Relaxed structures: Im-3m Na(100) on Pm-3m TiIr3(100)

4 cells of Na(100) on 5 of TiIr3(100), with [010] along [012]; the film is strained by +2.6% and +2.6% in the plane and −2.9% along its normal. The learned potential PET-MAD placed the film on the substrate, for up to three pairs of terminations. DFT then relaxed up to 6 Å on each side of the interface, with the rest of the substrate held and the rest of the film rigid, and the same atoms of each slab alone.

The interface (Ir45Na24Ti15), relaxed in r2SCAN+rVV10:
84
Lattice="3.8408 7.6816 0 -7.6816 3.8408 0 0 0 34.56" pbc="T T F"
Ir -1.916 1.917 6.916
Ir -5.757 5.758 6.916
Ir -1.916 5.758 6.916
Ir 1.925 5.758 6.916
Ir -1.916 9.598 6.916
Ti -7.678 3.84 7.021
Ti -3.837 3.84 7.021
Ti 0.003 3.84 7.021
Ti -3.837 7.681 7.021
Ti 0.004 7.681 7.021
Ir 0.003 1.917 8.812
Ir -5.76 3.84 8.813
Ir -1.919 3.84 8.813
Ir -3.838 5.758 8.812
Ir 0.003 5.758 8.812
Ir -5.76 7.681 8.813
Ir -1.919 7.681 8.813
Ir 1.922 7.681 8.813
Ir -3.838 9.599 8.812
Ir 0.003 9.599 8.812
Ir -1.921 1.919 10.735
Ir -5.762 5.76 10.735
Ir -1.921 5.76 10.735
Ir 1.919 5.76 10.735
Ir -1.921 9.601 10.735
Ti -3.843 3.841 10.796
Ti -0.002 3.841 10.796
Ti -3.843 7.682 10.796
Ti -0.002 7.682 10.796
Ti 3.838 7.682 10.796
Ir -0.004 1.92 12.664
Ir -5.762 3.842 12.664
Ir -1.921 3.839 12.662
Ir 1.919 3.84 12.663
Ir -3.843 5.761 12.662
Ir 0 5.76 12.662
Ir -1.922 7.682 12.662
Ir 1.919 7.678 12.664
Ir -3.839 9.601 12.664
Ir -0.001 9.601 12.663
Ir -1.927 1.919 14.599
Ti -3.841 3.831 14.593
Ti 0.008 3.84 14.593
Ir -5.762 5.765 14.597
Ir -1.922 5.76 14.585
Ir 1.919 5.755 14.597
Ti -3.852 7.681 14.593
Ti -0.003 7.69 14.593
Ti 3.84 7.681 14.583
Ir -1.916 9.6 14.599
Ir -0.007 1.923 16.427
Ir -5.757 3.846 16.426
Ir -1.906 3.843 16.417
Ir -3.84 5.747 16.414
Ir -0.003 5.776 16.414
Ir -1.939 7.676 16.419
Ir 1.913 7.673 16.426
Ir -3.837 9.6 16.427
Ir 1.918 3.839 16.474
Ir -0.001 9.601 16.477
Na -0.149 4.149 18.749
Na -1.748 1.607 18.823
Na -3.5 4.071 18.768
Na -3.703 7.366 18.753
Na -0.351 7.442 18.776
Na -2.103 9.909 18.82
Na -6.151 5.47 18.858
Na 2.3 6.041 18.85
Na -1.949 5.763 21.706
Na 1.89 3.845 21.812
Na 3.812 7.683 21.783
Na -0.027 9.608 21.815
Na -0.991 2.884 23.933
Na -4.832 4.804 23.933
Na 0.93 6.724 23.933
Na -2.911 8.645 23.933
Na 1.878 3.829 25.954
Na -1.963 5.749 25.954
Na 3.798 7.67 25.954
Na -0.043 9.59 25.954
Na -1.003 2.873 27.983
Na -4.843 4.793 27.983
Na 0.918 6.714 27.983
Na -2.923 8.634 27.983

The strained slab of Im-3m Na(100) alone (Na24), relaxed in r2SCAN+rVV10:
24
Lattice="3.8408 7.6816 0 -7.6816 3.8408 0 0 0 24" pbc="T T F"
Na 1.878 3.854 6.619
Na -1.959 5.776 6.619
Na 3.797 7.694 6.622
Na -0.042 9.614 6.62
Na -1.005 2.895 8.71
Na -4.842 4.814 8.709
Na 0.918 6.732 8.713
Na -2.926 8.652 8.712
Na 1.874 3.85 10.839
Na -1.965 5.771 10.84
Na 3.798 7.694 10.836
Na -0.046 9.612 10.837
Na -1.006 2.89 13.008
Na -4.847 4.81 13.008
Na 0.914 6.731 13.008
Na -2.927 8.651 13.008
Na 1.862 3.835 15.029
Na -1.978 5.756 15.029
Na 3.783 7.676 15.029
Na -0.058 9.597 15.029
Na -1.018 2.879 17.059
Na -4.859 4.8 17.059
Na 0.902 6.72 17.059
Na -2.938 8.64 17.059

The interface (Ir45Na24Ti15), relaxed in r2SCAN+rVV10:
84
Lattice="3.8408 7.6816 0 -7.6816 3.8408 0 0 0 34.56" pbc="T T F"
Ir -3.838 1.923 6.888
Ir 0.002 1.923 6.888
Ir -5.755 3.839 6.888
Ir -1.914 3.839 6.888
Ir -3.838 5.763 6.888
Ir 0.002 5.763 6.888
Ir -5.755 7.68 6.888
Ir -1.914 7.68 6.888
Ir 1.926 7.68 6.888
Ir -3.838 9.604 6.888
Ir -1.92 1.919 8.693
Ti -7.679 3.843 8.715
Ti -3.838 3.843 8.715
Ti 0.002 3.843 8.715
Ir -5.761 5.76 8.693
Ir -1.92 5.76 8.693
Ir 1.921 5.76 8.693
Ti -3.838 7.684 8.715
Ti 0.002 7.684 8.715
Ir -1.92 9.601 8.693
Ir -3.839 1.92 10.638
Ir 0.002 1.92 10.638
Ir -5.761 3.841 10.639
Ir -1.92 3.841 10.639
Ir 1.921 3.841 10.639
Ir -3.839 5.761 10.638
Ir 0.002 5.761 10.638
Ir -1.92 7.682 10.639
Ir 1.921 7.682 10.639
Ir -3.839 9.602 10.638
Ti 0 0 12.498
Ti -3.839 3.84 12.498
Ti 0 3.842 12.498
Ti -3.838 7.682 12.498
Ti 0.001 7.682 12.496
Ir -1.919 1.919 12.556
Ir -5.76 5.761 12.554
Ir -1.92 5.763 12.556
Ir 1.92 5.76 12.555
Ir -1.918 9.603 12.555
Ir 0.006 1.921 14.487
Ir -5.76 3.846 14.487
Ir -1.92 3.841 14.491
Ir -3.845 5.761 14.487
Ir -0.001 5.766 14.49
Ir -5.761 7.677 14.487
Ir -1.916 7.686 14.49
Ir 1.917 7.678 14.489
Ir -3.84 9.602 14.488
Ir 0.003 9.598 14.491
Ti -0.003 0.006 16.186
Ti -3.845 3.834 16.19
Ti 0.006 3.848 16.19
Ti -3.836 7.676 16.186
Ti 0 7.682 16.235
Ir -1.907 1.906 16.424
Ir 1.909 5.746 16.431
Ir -1.932 5.776 16.424
Ir -1.908 9.619 16.432
Ir -5.761 5.761 16.481
Na -3.498 2.037 18.903
Na -0.376 2.365 18.944
Na -6.087 3.74 18.897
Na -3.484 5.331 18.938
Na -0.356 5.653 18.91
Na -5.448 7.791 18.892
Na 2.266 7.201 18.95
Na -2.281 8.176 18.955
Na -1.944 3.853 21.877
Na -5.782 5.774 21.896
Na -0.02 7.695 21.911
Na -3.864 9.612 21.882
Na -0.983 0.972 23.944
Na -4.824 2.892 23.944
Na 0.938 4.813 23.944
Na -2.903 6.733 23.944
Na -1.955 3.838 25.965
Na -5.796 5.758 25.965
Na -0.035 7.679 25.965
Na -3.876 9.599 25.965
Na -0.995 0.961 27.995
Na -4.836 2.882 27.995
Na 0.926 4.802 27.995
Na -2.915 6.722 27.995
